Relaxed structures: R-3c Al2O3(01-12) on Ia-3 Sc2O3(100)

4 cells of Al2O3(01-12) on 1 of Sc2O3(100), with [2-1-10] along [001]; the film is strained by +3.6% and −3.8% in the plane and +0.3% along its normal. The learned potential PET-MAD placed the film on the substrate, for up to three pairs of terminations. DFT then relaxed up to 6 Å on each side of the interface, with the rest of the substrate held and the rest of the film rigid, and the same atoms of each slab alone.

The interface (80 Al, 216 O and 64 Sc atoms), relaxed in r2SCAN+rVV10:
360
Lattice="9.8413 0 0 0 9.8413 0 0 0 51.2" pbc="T T F"
O 8.388 6.138 6.561
Sc 9.37 7.322 7.725
Sc 4.569 7.184 7.752
Sc 7.641 4.934 7.939
Sc 2.415 0.118 8.08
O 1.343 8.156 8.274
O 6.145 6.564 8.544
O 3.66 1.528 8.567
O 8.879 3.501 8.63
O 3.496 5.941 8.663
O 8.446 8.693 8.723
O 6.584 0.968 8.759
O 3.908 8.7 8.777
O 6.215 3.91 9.021
O 1.175 1.056 9.178
O 8.749 6.106 9.219
Sc 7.415 2.397 9.733
Sc 5.095 0.454 9.773
Sc 5.031 5.153 9.965
Sc 2.434 7.289 9.954
Sc 7.355 7.495 10.026
Sc 9.763 9.535 10.013
Sc 2.573 2.319 10.062
Sc 9.694 4.529 10.123
O 8.801 1.177 10.938
O 3.891 3.724 10.906
O 1.097 6.072 10.876
O 5.934 8.697 10.905
O 1.197 3.401 11.234
O 1.532 8.728 11.184
O 3.427 1.044 11.273
O 6.106 1.559 11.334
O 8.313 3.835 11.319
O 6.449 6.015 11.257
O 3.746 6.428 11.328
O 8.649 8.365 11.418
Sc 7.33 0.061 12.069
Sc 2.495 4.914 12.055
Sc 4.619 2.433 12.419
Sc 9.478 2.442 12.421
Sc 0.35 7.385 12.419
Sc 5.262 7.389 12.4
Sc 7.369 4.925 12.778
Sc 2.473 9.826 12.755
O 1.17 1.522 13.472
O 6.091 3.399 13.472
O 8.671 6.442 13.472
O 3.75 8.32 13.472
O 8.32 1.066 13.576
O 3.399 3.855 13.576
O 1.522 5.987 13.576
O 6.442 8.775 13.576
O 3.855 1.17 13.927
O 8.775 3.75 13.927
O 5.987 6.091 13.927
O 1.066 8.671 13.927
Sc 0 0.351 14.866
Sc 2.46 2.46 14.866
Sc 7.381 2.46 14.866
Sc 4.921 4.57 14.866
Sc 0 5.272 14.866
Sc 2.46 7.381 14.866
Sc 7.381 7.381 14.866
Sc 4.921 9.49 14.866
O 5.987 1.17 15.805
O 1.066 3.75 15.805
O 3.855 6.091 15.805
O 8.775 8.671 15.805
O 1.522 1.066 16.156
O 6.442 3.855 16.156
O 8.32 5.987 16.156
O 3.399 8.775 16.156
O 8.671 1.522 16.261
O 3.75 3.399 16.261
O 1.17 6.442 16.261
O 6.091 8.32 16.261
Sc 7.381 0 16.975
Sc 2.46 4.921 16.975
Sc 0.351 2.46 17.326
Sc 5.272 2.46 17.326
Sc 4.57 7.381 17.326
Sc 9.49 7.381 17.326
Sc 2.46 0 17.678
Sc 7.381 4.921 17.678
O 3.75 1.522 18.392
O 8.671 3.399 18.392
O 6.091 6.442 18.392
O 1.17 8.32 18.392
O 6.442 1.066 18.497
O 1.522 3.855 18.497
O 3.399 5.987 18.497
O 8.32 8.775 18.497
O 1.066 1.17 18.848
O 5.987 3.75 18.848
O 8.775 6.091 18.848
O 3.855 8.671 18.848
Sc 4.921 0.351 19.787
Sc 2.46 2.46 19.787
Sc 7.381 2.46 19.787
Sc 0 4.57 19.787
Sc 4.921 5.272 19.787
Sc 2.46 7.381 19.787
Sc 7.381 7.381 19.787
Sc 0 9.49 19.787
O 8.775 1.17 20.726
O 3.855 3.75 20.726
O 1.066 6.091 20.726
O 5.987 8.671 20.726
O 3.399 1.066 21.077
O 8.32 3.855 21.077
O 6.442 5.987 21.077
O 1.522 8.775 21.077
O 6.091 1.522 21.181
O 1.17 3.399 21.181
O 3.75 6.442 21.181
O 8.671 8.32 21.181
Sc 7.361 0.026 21.877
Sc 2.46 4.902 21.903
Sc 0.354 7.352 22.233
Sc 5.238 7.43 22.213
Sc 4.535 2.464 22.254
Sc 9.495 2.467 22.257
Sc 7.388 4.984 22.583
Sc 2.493 9.804 22.568
O 1.193 1.468 23.229
O 6.093 3.49 23.183
O 1.503 5.95 23.339
O 3.748 8.293 23.287
O 6.436 8.818 23.364
O 8.255 1.143 23.462
O 3.396 3.803 23.473
O 8.652 6.45 23.466
O 3.882 1.18 23.746
O 5.956 6.186 23.74
O 1.045 8.631 23.668
O 8.732 3.746 23.846
Sc 9.811 0.206 24.516
Sc 7.188 2.603 24.578
Sc 4.764 4.845 24.601
Sc 0.122 5.269 24.632
Sc 7.278 7.6 24.65
Sc 2.421 2.226 24.812
Sc 2.437 7.493 24.845
Sc 4.763 9.449 24.808
O 1.389 3.819 25.497
O 8.57 8.91 25.631
O 6.014 1.177 25.667
O 0.938 1.237 25.828
O 6.025 3.892 25.795
O 3.529 5.866 25.806
O 3.2 8.99 25.807
O 0.918 6.617 25.853
O 6.055 8.335 26.031
Sc 1.929 5.258 26.841
Sc 7.229 9.755 26.752
O 3.417 2.365 26.96
Sc 5.376 2.542 27.01
Sc 0.222 2.658 26.971
O 8.175 1.905 27.128
O 9.582 4.596 27.204
O 5.992 1.379 28.613
O 1.029 1.533 28.636
Al 2.756 2.27 28.648
O 1.881 3.942 28.605
O 6.729 3.865 28.639
O 1.158 6.406 28.682
O 5.979 6.434 28.737
O 6.883 8.883 28.68
Al 7.672 2.272 28.842
O 1.961 8.916 28.76
Al 0.164 4.819 28.893
Al 5.295 4.825 29.098
Al 7.529 7.199 29.106
Al 2.64 7.295 29.129
Al 5.248 9.635 29.148
Al 0.403 9.682 29.084
O 4.25 3.358 29.482
O 3.734 0.913 29.585
O 8.654 0.87 29.624
O 9.103 3.342 29.606
O 3.673 5.804 29.557
O 8.573 5.82 29.626
O 4.218 8.265 29.644
O 9.152 8.258 29.568
Al 2.632 4.412 30.31
Al 0.326 2.05 30.39
Al 5.2 2.033 30.381
Al 7.617 4.388 30.361
Al 0.3 6.895 30.378
Al 5.207 6.922 30.41
Al 7.674 9.405 30.412
Al 2.706 9.453 30.403
O 5.933 0.235 30.806
O 1.009 0.271 30.815
O 2.001 2.711 30.782
O 6.907 2.663 30.781
O 0.953 5.144 30.775
O 5.918 5.14 30.826
O 1.985 7.618 30.844
O 6.914 7.645 30.82
O 4.445 1.941 32.083
O 9.369 1.941 32.098
O 3.462 4.396 32.062
O 8.373 4.385 32.087
O 4.441 6.856 32.097
O 9.36 6.857 32.092
O 3.474 9.326 32.096
O 8.403 9.316 32.104
Al 2.726 2.658 32.447
Al 0.261 0.199 32.484
Al 5.179 0.192 32.483
Al 7.653 2.639 32.461
Al 0.247 5.095 32.458
Al 5.158 5.09 32.483
Al 2.731 7.562 32.487
Al 7.662 7.557 32.488
O 1.763 1.282 33.191
O 6.678 1.274 33.19
O 1.227 3.74 33.193
O 6.146 3.733 33.194
O 1.756 6.197 33.197
O 6.676 6.198 33.195
O 1.23 8.664 33.197
O 6.151 8.659 33.192
Al 0.256 2.369 33.893
Al 5.176 2.369 33.893
Al 2.729 4.828 33.892
Al 7.649 4.828 33.892
Al 0.256 7.29 33.893
Al 5.176 7.29 33.893
Al 2.729 9.749 33.892
Al 7.649 9.749 33.892
O 4.443 0.614 34.24
O 9.364 0.614 34.24
O 3.464 3.076 34.242
O 8.384 3.076 34.242
O 4.443 5.535 34.24
O 9.364 5.535 34.24
O 3.464 7.997 34.242
O 8.384 7.997 34.242
O 1.003 2.283 35.594
O 5.924 2.283 35.594
O 1.981 4.741 35.593
O 6.901 4.741 35.593
O 1.003 7.204 35.594
O 5.924 7.204 35.594
O 1.981 9.661 35.593
O 6.901 9.661 35.593
Al 0.268 0.53 35.943
Al 5.189 0.53 35.943
Al 2.717 2.991 35.943
Al 7.638 2.991 35.943
Al 0.268 5.451 35.943
Al 5.189 5.451 35.943
Al 2.717 7.912 35.943
Al 7.638 7.912 35.943
O 3.687 1.617 36.657
O 8.608 1.617 36.657
O 4.217 4.08 36.66
O 9.138 4.08 36.66
O 3.687 6.538 36.657
O 8.608 6.538 36.657
O 4.217 9.001 36.66
O 9.138 9.001 36.66
Al 2.716 0.248 37.376
Al 7.636 0.248 37.376
Al 0.268 2.707 37.375
Al 5.189 2.707 37.375
Al 2.716 5.168 37.376
Al 7.636 5.168 37.376
Al 0.268 7.627 37.375
Al 5.189 7.627 37.375
O 1.003 0.955 37.725
O 5.924 0.955 37.725
O 1.983 3.413 37.723
O 6.904 3.413 37.723
O 1.003 5.876 37.725
O 5.924 5.876 37.725
O 1.983 8.334 37.723
O 6.904 8.334 37.723
O 3.463 0.162 39.078
O 8.384 0.162 39.078
O 4.441 2.619 39.076
O 9.362 2.619 39.076
O 3.463 5.082 39.078
O 8.384 5.082 39.078
O 4.441 7.54 39.076
O 9.362 7.54 39.076
Al 0.257 0.87 39.426
Al 5.178 0.87 39.426
Al 2.728 3.33 39.426
Al 7.649 3.33 39.426
Al 0.257 5.791 39.426
Al 5.178 5.791 39.426
Al 2.728 8.251 39.426
Al 7.649 8.251 39.426
O 1.757 1.959 40.143
O 6.678 1.959 40.143
O 1.227 4.417 40.14
O 6.148 4.417 40.14
O 1.757 6.879 40.143
O 6.678 6.879 40.143
O 1.227 9.338 40.14
O 6.148 9.338 40.14
Al 2.729 0.587 40.855
Al 7.65 0.587 40.855
Al 0.255 3.047 40.855
Al 5.176 3.047 40.855
Al 2.729 5.508 40.855
Al 7.65 5.508 40.855
Al 0.255 7.968 40.855
Al 5.176 7.968 40.855
O 4.436 1.294 41.236
O 9.357 1.294 41.236
O 3.469 3.756 41.236
O 8.39 3.756 41.236
O 4.436 6.215 41.236
O 9.357 6.215 41.236
O 3.469 8.676 41.236
O 8.39 8.676 41.236
O 1.983 0.54 42.515
O 6.903 0.54 42.515
O 1.004 3 42.515
O 5.924 3 42.515
O 1.983 5.46 42.515
O 6.903 5.46 42.515
O 1.004 7.92 42.515
O 5.924 7.92 42.515
Al 0.25 1.222 42.964
Al 5.171 1.222 42.964
Al 2.736 3.683 42.964
Al 7.656 3.683 42.964
Al 0.25 6.143 42.964
Al 5.171 6.143 42.964
Al 2.736 8.603 42.964
Al 7.656 8.603 42.964
O 3.688 2.31 43.752
O 8.609 2.31 43.752
O 4.217 4.77 43.75
O 9.138 4.77 43.75
O 3.688 7.231 43.752
O 8.609 7.231 43.752
O 4.217 9.69 43.75
O 9.138 9.69 43.75
Al 2.571 0.936 44.248
Al 7.491 0.936 44.248
Al 0.415 3.396 44.247
Al 5.336 3.396 44.247
Al 2.571 5.857 44.248
Al 7.491 5.857 44.248
Al 0.415 8.317 44.247
Al 5.336 8.317 44.247
O 1.04 1.756 44.651
O 5.961 1.756 44.651
O 1.946 4.217 44.65
O 6.866 4.217 44.65
O 1.04 6.677 44.651
O 5.961 6.677 44.651
O 1.946 9.137 44.65
O 6.866 9.137 44.65

The strained slab of R-3c Al2O3(01-12) alone (80 Al and 120 O atoms), relaxed in r2SCAN+rVV10:
200
Lattice="9.8413 0 0 0 9.8413 0 0 0 30.24" pbc="T T F"
O 1.039 1.48 7.136
O 5.96 1.48 7.136
O 1.942 3.94 7.136
O 6.863 3.94 7.136
O 1.039 6.4 7.136
O 5.959 6.4 7.136
O 1.942 8.861 7.136
O 6.863 8.861 7.136
Al 2.571 2.298 7.535
Al 7.491 2.298 7.535
Al 0.41 4.759 7.535
Al 5.331 4.759 7.535
Al 2.571 7.219 7.535
Al 7.491 7.219 7.535
Al 0.41 9.679 7.535
Al 5.331 9.679 7.535
O 3.687 0.923 8.037
O 8.608 0.923 8.037
O 4.214 3.383 8.037
O 9.135 3.383 8.037
O 3.688 5.843 8.037
O 8.608 5.843 8.037
O 4.214 8.304 8.037
O 9.135 8.304 8.037
Al 0.251 2.008 8.817
Al 5.171 2.008 8.817
Al 2.731 4.469 8.817
Al 7.651 4.469 8.817
Al 0.25 6.929 8.817
Al 5.171 6.929 8.817
Al 2.731 9.389 8.817
Al 7.651 9.389 8.817
O 1 0.231 9.269
O 5.921 0.231 9.269
O 1.981 2.691 9.269
O 6.902 2.691 9.269
O 1 5.152 9.269
O 5.921 5.152 9.269
O 1.981 7.612 9.269
O 6.902 7.612 9.269
O 4.435 1.938 10.541
O 9.355 1.938 10.541
O 3.467 4.397 10.541
O 8.388 4.397 10.541
O 4.435 6.858 10.541
O 9.355 6.858 10.542
O 3.467 9.318 10.541
O 8.387 9.318 10.541
Al 0.253 0.186 10.932
Al 5.174 0.186 10.932
Al 2.728 2.646 10.932
Al 7.648 2.646 10.932
Al 0.253 5.106 10.932
Al 5.174 5.106 10.932
Al 2.728 7.566 10.932
Al 7.648 7.566 10.932
O 1.228 3.738 11.65
O 6.149 3.738 11.65
O 6.149 8.659 11.65
O 1.754 1.278 11.651
O 6.674 1.278 11.651
O 1.754 6.199 11.651
O 6.674 6.199 11.651
O 1.228 8.659 11.65
Al 0.254 2.37 12.348
Al 5.174 2.37 12.348
Al 2.727 4.83 12.347
Al 7.647 4.83 12.347
Al 0.254 7.291 12.348
Al 5.174 7.291 12.348
Al 2.727 9.75 12.347
Al 7.647 9.75 12.347
O 4.441 0.615 12.695
O 9.362 0.615 12.695
O 3.462 3.078 12.697
O 8.382 3.078 12.697
O 4.441 5.536 12.695
O 9.362 5.536 12.695
O 3.462 7.998 12.697
O 8.382 7.998 12.697
O 1.001 2.284 14.049
O 5.922 2.284 14.049
O 1.979 4.742 14.048
O 6.899 4.742 14.048
O 1.001 7.205 14.049
O 5.922 7.205 14.049
O 1.979 9.663 14.048
O 6.899 9.663 14.048
Al 0.266 0.532 14.398
Al 5.187 0.532 14.398
Al 2.715 2.993 14.398
Al 7.636 2.993 14.398
Al 0.266 5.453 14.398
Al 5.187 5.453 14.398
Al 2.715 7.913 14.398
Al 7.636 7.913 14.398
O 3.685 1.619 15.112
O 8.606 1.619 15.112
O 4.216 4.081 15.114
O 9.136 4.081 15.114
O 3.685 6.54 15.112
O 8.606 6.54 15.112
O 4.216 9.002 15.114
O 9.136 9.002 15.114
Al 2.714 0.249 15.831
Al 7.635 0.249 15.831
Al 0.267 2.708 15.83
Al 5.187 2.708 15.83
Al 2.714 5.17 15.831
Al 7.635 5.17 15.831
Al 0.267 7.629 15.83
Al 5.187 7.629 15.83
O 1.001 0.956 16.18
O 5.922 0.956 16.18
O 1.981 3.415 16.178
O 6.902 3.415 16.178
O 1.001 5.877 16.18
O 5.922 5.877 16.18
O 1.981 8.335 16.178
O 6.902 8.335 16.178
O 3.461 0.163 17.532
O 8.382 0.163 17.532
O 4.439 2.621 17.531
O 9.36 2.621 17.531
O 3.461 5.084 17.532
O 8.382 5.084 17.532
O 4.439 7.542 17.531
O 9.36 7.542 17.531
Al 0.255 0.871 17.881
Al 5.176 0.871 17.881
Al 2.727 3.331 17.881
Al 7.647 3.331 17.881
Al 0.255 5.792 17.881
Al 5.176 5.792 17.881
Al 2.727 8.252 17.881
Al 7.647 8.252 17.881
O 1.755 1.96 18.597
O 6.676 1.96 18.597
O 1.225 4.418 18.595
O 6.146 4.418 18.595
O 1.755 6.881 18.597
O 6.676 6.881 18.597
O 1.225 9.339 18.595
O 6.146 9.339 18.595
Al 2.728 0.589 19.309
Al 7.648 0.589 19.309
Al 0.253 3.049 19.31
Al 5.174 3.049 19.31
Al 2.728 5.509 19.309
Al 7.648 5.509 19.309
Al 0.253 7.97 19.31
Al 5.174 7.97 19.31
O 4.434 1.295 19.691
O 9.355 1.295 19.691
O 3.468 3.757 19.691
O 8.388 3.757 19.691
O 4.434 6.216 19.691
O 9.355 6.216 19.691
O 3.468 8.678 19.691
O 8.388 8.678 19.691
O 1.981 0.541 20.97
O 6.901 0.541 20.97
O 1.002 3.001 20.969
O 5.922 3.001 20.969
O 1.981 5.462 20.97
O 6.901 5.462 20.97
O 1.002 7.922 20.969
O 5.922 7.922 20.969
Al 0.249 1.224 21.419
Al 5.169 1.224 21.419
Al 2.734 3.684 21.419
Al 7.654 3.684 21.419
Al 0.249 6.144 21.419
Al 5.169 6.144 21.419
Al 2.734 8.605 21.419
Al 7.654 8.605 21.419
O 3.687 2.312 22.207
O 8.607 2.312 22.207
O 4.215 4.771 22.205
O 9.136 4.771 22.205
O 3.687 7.232 22.207
O 8.607 7.232 22.207
O 4.215 9.692 22.205
O 9.136 9.692 22.205
Al 2.569 0.937 22.703
Al 7.49 0.937 22.703
Al 0.414 3.398 22.702
Al 5.334 3.398 22.702
Al 2.569 5.858 22.703
Al 7.49 5.858 22.703
Al 0.414 8.318 22.702
Al 5.334 8.318 22.702
O 1.038 1.758 23.106
O 5.959 1.758 23.106
O 1.944 4.218 23.105
O 6.864 4.218 23.105
O 1.038 6.678 23.106
O 5.959 6.678 23.106
O 1.944 9.139 23.105
O 6.864 9.139 23.105

The interface (80 Al, 216 O and 64 Sc atoms), relaxed in r2SCAN+rVV10:
360
Lattice="9.8413 0 0 0 9.8413 0 0 0 51.84" pbc="T T F"
O 6.272 3.726 6.564
O 8.486 6.121 6.562
Sc 5.436 2.523 7.722
Sc 7.379 4.925 7.679
Sc 9.33 7.316 7.726
Sc 2.461 0.001 8.132
O 3.631 1.706 8.411
O 1.294 8.139 8.409
O 6.395 1.089 8.712
O 8.736 3.509 8.718
O 6.023 6.335 8.717
O 8.369 8.752 8.713
O 1.22 0.989 9.218
O 6.046 3.674 9.234
O 8.712 6.167 9.234
O 3.703 8.853 9.219
Sc 7.507 2.391 9.885
Sc 7.256 7.45 9.886
Sc 5.036 0.363 9.99
Sc 9.727 9.479 9.992
Sc 2.496 2.328 10.084
Sc 9.573 4.614 10.105
Sc 5.191 5.227 10.106
Sc 2.428 7.515 10.086
O 3.816 3.744 10.911
O 1.106 6.099 10.91
O 8.817 1.152 10.969
O 5.946 8.691 10.969
O 1.144 3.413 11.22
O 3.778 6.429 11.22
O 3.425 1.072 11.291
O 1.496 8.77 11.291
O 6.117 1.499 11.42
O 8.262 3.804 11.372
O 6.502 6.04 11.371
O 8.647 8.345 11.419
Sc 2.46 4.919 12.037
Sc 7.38 0 12.123
Sc 4.604 2.463 12.448
Sc 0.318 7.379 12.448
Sc 9.483 2.446 12.454
Sc 5.28 7.397 12.453
Sc 2.46 0 12.822
Sc 7.38 4.921 12.854
O 1.17 1.522 13.513
O 6.091 3.399 13.513
O 8.671 6.442 13.513
O 3.75 8.32 13.513
O 8.32 1.066 13.617
O 3.399 3.855 13.617
O 1.522 5.987 13.617
O 6.442 8.775 13.617
O 3.855 1.17 13.969
O 8.775 3.75 13.969
O 5.987 6.091 13.969
O 1.066 8.671 13.969
Sc 0 0.351 14.907
Sc 2.46 2.46 14.907
Sc 7.381 2.46 14.907
Sc 4.921 4.57 14.907
Sc 0 5.272 14.907
Sc 2.46 7.381 14.907
Sc 7.381 7.381 14.907
Sc 4.921 9.49 14.907
O 5.987 1.17 15.846
O 1.066 3.75 15.846
O 3.855 6.091 15.846
O 8.775 8.671 15.846
O 1.522 1.066 16.198
O 6.442 3.855 16.198
O 8.32 5.987 16.198
O 3.399 8.775 16.198
O 8.671 1.522 16.302
O 3.75 3.399 16.302
O 1.17 6.442 16.302
O 6.091 8.32 16.302
Sc 7.381 0 17.017
Sc 2.46 4.921 17.017
Sc 0.351 2.46 17.368
Sc 5.272 2.46 17.368
Sc 4.57 7.381 17.368
Sc 9.49 7.381 17.368
Sc 2.46 0 17.719
Sc 7.381 4.921 17.719
O 3.75 1.522 18.434
O 8.671 3.399 18.434
O 6.091 6.442 18.434
O 1.17 8.32 18.434
O 6.442 1.066 18.538
O 1.522 3.855 18.538
O 3.399 5.987 18.538
O 8.32 8.775 18.538
O 1.066 1.17 18.889
O 5.987 3.75 18.889
O 8.775 6.091 18.889
O 3.855 8.671 18.889
Sc 4.921 0.351 19.828
Sc 2.46 2.46 19.828
Sc 7.381 2.46 19.828
Sc 0 4.57 19.828
Sc 4.921 5.272 19.828
Sc 2.46 7.381 19.828
Sc 7.381 7.381 19.828
Sc 0 9.49 19.828
O 8.775 1.17 20.767
O 3.855 3.75 20.767
O 1.066 6.091 20.767
O 5.987 8.671 20.767
O 3.399 1.066 21.118
O 8.32 3.855 21.118
O 6.442 5.987 21.118
O 1.522 8.775 21.118
O 6.091 1.522 21.223
O 1.17 3.399 21.223
O 3.75 6.442 21.223
O 8.671 8.32 21.223
Sc 7.377 0.008 21.912
Sc 2.453 4.92 21.866
Sc 4.562 2.433 22.281
Sc 9.516 2.458 22.297
Sc 0.359 7.388 22.297
Sc 5.246 7.391 22.299
Sc 2.447 9.837 22.632
Sc 7.398 4.936 22.703
O 1.176 1.495 23.31
O 3.313 3.793 23.325
O 1.582 6.012 23.38
O 3.722 8.333 23.357
O 6.415 8.809 23.442
O 8.321 1.074 23.459
O 6.085 3.422 23.483
O 8.721 6.438 23.544
O 3.886 1.137 23.77
O 8.748 3.74 23.834
O 6.06 6.138 23.809
O 1.005 8.672 23.787
Sc 4.683 4.649 24.519
Sc 0.258 5.204 24.642
Sc 7.423 2.326 24.7
Sc 7.384 7.599 24.678
Sc 0.038 0.321 24.78
Sc 2.558 2.374 24.805
Sc 4.822 9.479 24.783
Sc 2.356 7.446 24.873
O 3.821 6.17 25.485
O 6.113 1.033 25.565
O 1.083 3.636 25.612
O 8.556 8.902 25.667
O 3.904 3.484 25.842
O 1.486 1.003 25.954
O 1.134 6.293 26.025
O 3.457 8.728 26.107
O 6.15 8.185 26.233
O 8.573 1.697 26.369
Sc 7.243 0.098 26.805
Sc 2.555 4.812 26.776
Sc 0.644 2.302 27.145
Sc 4.504 7.384 27.078
O 2.253 3.165 27.902
O 3.65 5.861 28.01
O 6.076 0.12 29.048
O 5.133 7.551 29.219
O 1.051 0.182 29.285
O 0.115 2.585 29.262
O 5.14 2.6 29.313
O 1.06 5.093 29.334
O 6.061 5.068 29.318
O 0.141 7.557 29.323
Al 4.472 0.978 29.639
Al 1.849 3.432 29.571
Al 4.418 5.786 29.558
Al 6.654 3.429 29.727
Al 9.389 5.898 29.729
Al 6.655 8.336 29.733
Al 1.689 8.352 29.684
Al 9.361 0.956 29.798
O 3.38 9.417 30.13
O 7.742 2.026 30.227
O 8.295 4.498 30.224
O 7.743 6.966 30.23
O 8.253 9.422 30.226
O 2.874 2.022 30.296
O 3.357 4.499 30.335
O 2.784 7.018 30.298
Al 1.896 0.684 30.998
Al 6.801 0.69 31.038
Al 4.31 3.117 31.006
Al 9.285 3.171 31.006
Al 1.885 5.573 30.99
Al 6.761 5.595 30.99
Al 4.262 8.005 30.961
Al 9.244 8.043 31.014
O 5.093 1.319 31.409
O 0.153 1.378 31.449
O 1.135 3.801 31.421
O 5.056 6.308 31.39
O 1.114 8.781 31.431
O 6.025 8.777 31.388
O 6.044 3.809 31.451
O 0.139 6.29 31.458
O 2.621 0.586 32.716
O 7.542 0.594 32.72
O 3.597 3.041 32.736
O 8.504 3.06 32.716
O 2.605 5.517 32.734
O 7.526 5.52 32.714
O 3.582 7.986 32.717
O 8.487 7.985 32.716
Al 4.323 1.301 33.096
Al 9.248 1.317 33.117
Al 1.881 3.764 33.09
Al 6.796 3.77 33.105
Al 4.315 6.226 33.079
Al 9.235 6.221 33.11
Al 1.875 8.685 33.1
Al 6.783 8.687 33.097
O 0.902 2.398 33.822
O 5.827 2.392 33.816
O 0.369 4.856 33.822
O 5.293 4.861 33.815
O 0.893 7.324 33.821
O 5.821 7.319 33.806
O 0.372 9.781 33.821
O 5.301 9.776 33.812
Al 1.872 1.028 34.519
Al 6.793 1.028 34.519
Al 4.32 3.489 34.52
Al 9.24 3.489 34.52
Al 1.872 5.949 34.519
Al 6.793 5.949 34.519
Al 4.32 8.41 34.52
Al 9.24 8.41 34.52
O 3.587 1.734 34.867
O 8.507 1.734 34.867
O 2.607 4.197 34.869
O 7.528 4.197 34.869
O 3.587 6.655 34.867
O 8.507 6.655 34.867
O 2.607 9.117 34.869
O 7.528 9.117 34.869
O 1.124 0.941 36.22
O 6.045 0.941 36.22
O 0.146 3.404 36.222
O 5.067 3.404 36.222
O 1.124 5.861 36.22
O 6.045 5.861 36.22
O 0.146 8.324 36.222
O 5.067 8.324 36.222
Al 4.332 1.651 36.57
Al 9.253 1.651 36.57
Al 1.861 4.112 36.57
Al 6.781 4.112 36.57
Al 4.332 6.572 36.57
Al 9.253 6.572 36.57
Al 1.861 9.032 36.57
Al 6.781 9.032 36.57
O 3.361 0.28 37.287
O 8.282 0.28 37.287
O 2.831 2.738 37.285
O 7.751 2.738 37.285
O 3.361 5.2 37.287
O 8.282 5.2 37.287
O 2.831 7.659 37.285
O 7.751 7.659 37.285
Al 1.859 1.368 38.003
Al 6.78 1.368 38.003
Al 4.333 3.827 38.002
Al 9.253 3.827 38.002
Al 1.859 6.289 38.003
Al 6.78 6.289 38.003
Al 4.333 8.748 38.002
Al 9.253 8.748 38.002
O 0.147 2.075 38.352
O 5.068 2.075 38.352
O 1.126 4.534 38.35
O 6.047 4.534 38.35
O 0.147 6.996 38.352
O 5.068 6.996 38.352
O 1.126 9.454 38.35
O 6.047 9.454 38.35
O 2.607 1.282 39.705
O 7.527 1.282 39.705
O 3.585 3.74 39.703
O 8.505 3.74 39.703
O 2.607 6.203 39.705
O 7.527 6.203 39.705
O 3.585 8.661 39.703
O 8.505 8.661 39.703
Al 4.321 1.991 40.053
Al 9.242 1.991 40.053
Al 1.872 4.45 40.053
Al 6.793 4.45 40.053
Al 4.321 6.911 40.053
Al 9.242 6.911 40.053
Al 1.872 9.371 40.053
Al 6.793 9.371 40.053
O 0.371 0.617 40.767
O 5.291 0.617 40.767
O 0.901 3.079 40.77
O 5.821 3.079 40.77
O 0.371 5.537 40.767
O 5.291 5.537 40.767
O 0.901 8 40.77
O 5.821 8 40.77
Al 1.873 1.708 41.482
Al 6.794 1.708 41.482
Al 4.319 4.168 41.482
Al 9.24 4.168 41.482
Al 1.873 6.629 41.482
Al 6.794 6.629 41.482
Al 4.319 9.089 41.482
Al 9.24 9.089 41.482
O 3.579 2.414 41.864
O 8.5 2.414 41.864
O 2.613 4.876 41.864
O 7.534 4.876 41.864
O 3.579 7.335 41.864
O 8.5 7.335 41.864
O 2.613 9.797 41.864
O 7.534 9.797 41.864
O 1.126 1.66 43.142
O 6.047 1.66 43.142
O 0.147 4.12 43.142
O 5.068 4.12 43.142
O 1.126 6.581 43.142
O 6.047 6.581 43.142
O 0.147 9.041 43.142
O 5.068 9.041 43.142
Al 4.315 2.343 43.591
Al 9.235 2.343 43.591
Al 1.879 4.803 43.592
Al 6.8 4.803 43.592
Al 4.315 7.263 43.591
Al 9.235 7.263 43.591
Al 1.879 9.724 43.592
Al 6.8 9.724 43.592
O 3.361 0.97 44.377
O 8.281 0.97 44.377
O 2.832 3.431 44.379
O 7.753 3.431 44.379
O 3.361 5.89 44.377
O 8.281 5.89 44.377
O 2.832 8.351 44.379
O 7.753 8.351 44.379
Al 1.714 2.057 44.875
Al 6.635 2.057 44.875
Al 4.48 4.517 44.874
Al 9.4 4.517 44.874
Al 1.714 6.977 44.875
Al 6.635 6.977 44.875
Al 4.48 9.437 44.874
Al 9.4 9.437 44.874
O 1.089 0.417 45.277
O 6.01 0.417 45.277
O 0.184 2.877 45.278
O 5.104 2.877 45.278
O 1.089 5.337 45.277
O 6.01 5.337 45.277
O 0.184 7.797 45.278
O 5.104 7.797 45.278
